Relaxed surfaces of In3GaAs4 (P-43m)

Miller indices refer to the conventional cell with roughly a = 6.0 Å. A slab's termination, or an adsorbate's site, needn't be the most stable one. Unless it was free, the lattice is the bulk crystal's, which may come from another functional.

A (110) slab (12 As, 3 Ga and 9 In atoms), relaxed in r2SCAN with the first 8 atoms held:
24
Lattice="5.998 0 0 0 8.4824 0 0 0 25.0317" pbc="T T F"
Ga 0 0 11.411
As 4.561 2.032 11.411
In 0 4.241 11.411
As 4.561 6.45 11.411
As 1.437 0 13.443
In 2.999 2.121 13.532
In 2.999 6.362 13.532
As 1.437 4.241 13.62
As 4.413 2.246 6.914
As 4.413 6.236 6.914
In 5.594 0 7.598
Ga 5.598 4.241 7.686
In 3.052 2.113 9.205
As 1.486 4.241 9.231
In 3.052 6.369 9.205
As 1.476 0 9.406
As 4.599 2.209 15.647
As 4.599 6.274 15.647
In 0.068 0 15.739
Ga 0.037 4.241 15.699
In 2.6 2.161 17.316
In 2.6 6.322 17.316
As 1.151 4.241 17.903
As 1.369 0 18.062

A (100) slab (12 As, 3 Ga and 9 In atoms), relaxed in r2SCAN:
24
Lattice="5.998 0 0 0 5.998 0 0 0 32.334" pbc="T T F"
In 2.999 0 8.359
As 4.85 1.641 8.612
As 1.148 4.357 8.612
In 2.999 2.999 10.105
Ga 0 0 10.178
As 1.458 1.44 11.607
As 4.54 4.558 11.607
In 2.999 0 13.182
In 0 2.999 13.153
As 4.57 1.439 14.729
As 1.428 4.559 14.729
Ga 0 0 16.167
In 2.999 2.999 16.167
As 1.439 1.428 17.605
As 4.559 4.57 17.605
In 2.999 0 19.18
In 0 2.999 19.152
As 4.558 1.458 20.727
As 1.44 4.54 20.727
Ga 0 0 22.156
In 2.999 2.999 22.229
As 1.641 1.148 23.722
As 4.357 4.85 23.722
In 0 2.999 23.975

A (331) slab (32 As, 8 Ga and 24 In atoms), relaxed in r2SCAN with the first 27 atoms held:
64
Lattice="8.4824 0 0 4.2412 18.4871 0 0 0 24.4169" pbc="T T F"
As 2.209 3.466 10.037
As 6.273 3.466 10.037
As 4.241 12.568 10.095
Ga 4.241 4.865 10.367
In 8.482 4.865 10.367
In 6.362 14.109 10.367
In 10.603 14.109 10.367
As 8.482 18.446 11.298
As 2.209 9.305 11.413
As 6.273 9.305 11.413
As 4.241 18.406 11.471
In 2.121 1.46 11.743
In 6.362 1.46 11.743
Ga 4.241 10.703 11.743
In 8.482 10.703 11.743
As 4.241 5.797 12.674
As 8.482 5.757 12.847
As 6.273 15.143 12.789
As 10.692 15.143 12.789
In 2.121 7.298 13.119
In 6.362 7.298 13.119
Ga 4.241 16.541 13.119
In 8.482 16.541 13.119
As 4.241 11.635 14.05
As 2.032 2.493 14.165
As 6.45 2.493 14.165
As 8.482 11.595 14.223
As 8.482 0.76 7.062
As 6.5 10.041 7.118
As 10.465 10.041 7.118
As 4.241 0.515 7.157
In 2.161 1.753 8.025
In 6.322 1.753 8.025
In 4.241 10.996 7.976
Ga 8.482 11.004 8.118
As 8.482 6.613 8.475
As 6.466 15.906 8.496
As 10.499 15.906 8.496
As 4.241 6.498 8.562
In 2.136 8.044 8.931
In 6.347 8.044 8.931
In 4.241 17.271 8.899
Ga 8.482 17.248 8.95
As 8.482 12.602 10.01
Ga 8.482 3.921 14.548
In 4.241 3.946 14.564
In 6.351 13.173 14.577
In 10.614 13.173 14.577
Ga 8.482 9.551 15.427
In 2.101 0.329 15.512
In 6.381 0.329 15.512
In 4.241 9.577 15.54
As 4.241 17.323 15.56
As 2.015 8.252 15.755
As 6.467 8.252 15.755
As 8.482 17.378 15.795
In 2.072 5.862 16.829
In 6.411 5.862 16.829
Ga 8.482 15.142 16.804
In 4.241 15.073 16.902
As 8.482 4.338 17.015
As 4.241 4.529 17.207
As 6.5 13.809 17.209
As 10.465 13.809 17.209

A (210) slab (16 As, 4 Ga and 12 In atoms), relaxed in r2SCAN with the first 12 atoms held:
32
Lattice="5.998 0 0 0 13.4119 0 0 0 24.9575" pbc="T T F"
As 1.437 10.087 11.025
As 4.561 3.437 11.138
Ga 0 5.365 11.78
In 2.999 12.071 11.78
As 4.561 7.292 12.423
As 1.437 0.643 12.535
In 2.999 2.682 13.121
In 0 9.388 13.121
As 1.437 4.722 13.708
As 4.561 11.484 13.82
Ga 0 0 14.462
In 2.999 6.706 14.462
As 2.099 10.573 7.346
As 1.461 1.923 8.108
In 4.752 6.28 8.2
As 4.099 9.161 8.211
In 2.722 13.005 8.231
Ga 0.087 10.589 9.023
In 2.737 3.925 9.262
As 1.223 6.076 9.73
As 4.775 12.625 9.766
In 0.105 1.406 10.348
In 2.957 8.061 10.423
As 1.657 8.811 15.124
As 4.42 1.888 15.275
In 5.601 4.28 15.564
In 3.067 10.953 15.923
Ga 5.718 8.483 16.503
As 0.927 12.41 16.619
In 1.828 1.797 16.747
As 4.442 6.357 16.73
As 5.237 10.691 17.552

A (310) slab (48 As, 12 Ga and 36 In atoms), relaxed in r2SCAN:
96
Lattice="11.996 0 0 0 18.9673 0 0 0 25.8789" pbc="T T F"
As 2.483 6.78 7.142
As 2.101 17.452 7.358
In 11.294 3.362 7.862
As 10.348 15.408 7.932
As 3.878 15.791 7.862
As 10.495 5.821 7.972
As 4.456 5.67 8.079
In 2.061 9.245 8.382
Ga 0.084 13.941 8.392
In 9.299 1.564 8.746
In 2.689 0.564 8.76
Ga 0.69 6.413 8.754
As 1.642 12.269 8.832
As 7.274 12.572 8.761
As 7.134 2.89 9.107
In 8.996 10.813 9.108
In 0.119 17.04 9.173
As 1.458 2.772 9.331
Ga 5.532 7.298 9.511
In 5.488 16.943 9.521
As 10.828 9.272 9.799
As 4.487 9.467 9.774
In 8.97 4.712 9.947
In 8.972 14.297 9.954
In 2.89 14.415 9.96
In 3.247 4.616 10.183
As 10.666 18.959 10.306
As 4.63 0.231 10.439
In 5.961 11.454 10.835
As 7.481 6.682 10.886
In 0.087 11.417 10.878
As 1.585 6.511 11.029
As 7.404 16.111 11.087
Ga 0.052 1.879 11.225
Ga 6.225 2.012 11.202
As 1.402 16.138 11.3
In 9.112 8.584 11.777
As 4.502 13.437 11.844
In 3.121 8.543 11.858
As 10.586 13.396 11.887
As 10.519 3.698 11.95
In 9.006 17.976 12.122
As 4.676 3.682 12.158
In 2.976 18.049 12.222
As 7.419 10.366 12.78
In 0.06 5.596 12.927
As 1.526 10.401 12.851
Ga 5.943 15.167 12.878
As 7.524 0.98 13.028
In 6.058 5.785 12.951
Ga 11.941 15.181 13.001
As 1.421 1.014 13.099
As 10.674 7.699 13.721
In 8.974 12.299 13.657
In 3.008 12.372 13.757
As 4.521 7.682 13.929
In 9.119 2.838 14.021
As 10.5 16.911 14.035
As 4.588 16.952 13.992
In 3.114 2.796 14.102
As 7.4 14.209 14.579
Ga 0.227 9.368 14.677
Ga 6.05 9.501 14.654
As 7.583 4.87 14.849
As 1.406 14.237 14.792
As 1.483 4.698 14.993
In 6.085 18.931 15.001
In 11.959 18.894 15.044
As 10.628 11.15 15.439
As 4.668 11.389 15.573
In 9.245 6.764 15.696
In 2.972 6.668 15.932
In 8.888 15.933 15.919
In 2.974 16.051 15.925
As 10.485 1.913 16.105
As 4.83 2.108 16.079
Ga 11.53 4.083 16.368
In 11.486 13.404 16.358
As 7.456 8.608 16.548
In 6.117 13.308 16.706
In 2.998 0.567 16.771
As 1.136 8.491 16.772
As 7.64 18.079 17.047
Ga 6.688 4.968 17.125
In 3.301 9.816 17.133
In 8.687 10.816 17.119
As 1.276 17.775 17.117
In 8.059 2.135 17.497
Ga 6.082 16.407 17.487
As 10.454 5.71 17.8
As 4.497 5.559 17.907
As 4.35 14.939 17.947
In 5.296 8.019 18.017
As 9.876 14.556 18.017
As 8.099 12.896 18.521
As 8.481 4.601 18.737
